Relaxed point defects in Ti2AuN (P63/mmc)

Each is one defect in a periodic cell, named by the atoms that it adds and removes. Nearby atoms may have rearranged, and its site needn't be the most stable one. Unless it was free, the lattice is the bulk crystal's, which may come from another functional.

One interstitial He atom (Au6HeN6Ti12), relaxed in r2SCAN with the lattice free:
25
Lattice="-4.5953 -2.6531 0 9.1907 0 0 0 0 13.5434" pbc="T T T"
Ti 0 -1.769 1.04
Ti 3.064 -1.769 1.04
Ti -3.064 -1.769 1.085
He -3.064 -1.769 2.899
Au 1.532 -1.466 3.428
Au -1.028 -0.594 3.428
Au 4.092 -0.594 3.428
Ti -3.064 -1.769 5.642
Ti 0 -1.769 5.743
Ti 3.064 -1.769 5.743
N -4.587 -2.649 6.826
N -1.54 -2.649 6.826
N 6.127 -0.009 6.826
Ti -1.545 -0.892 7.939
Ti 1.532 -0.87 7.939
Ti 4.608 -0.892 7.939
Au -3.064 -1.769 10.15
Au 0 -1.769 10.156
Au 3.064 -1.769 10.156
Ti -1.536 -0.887 12.368
Ti 1.532 -0.879 12.368
Ti 4.6 -0.887 12.368
N -4.587 -2.648 13.481
N -1.54 -2.648 13.481
N 6.127 -0.009 13.481
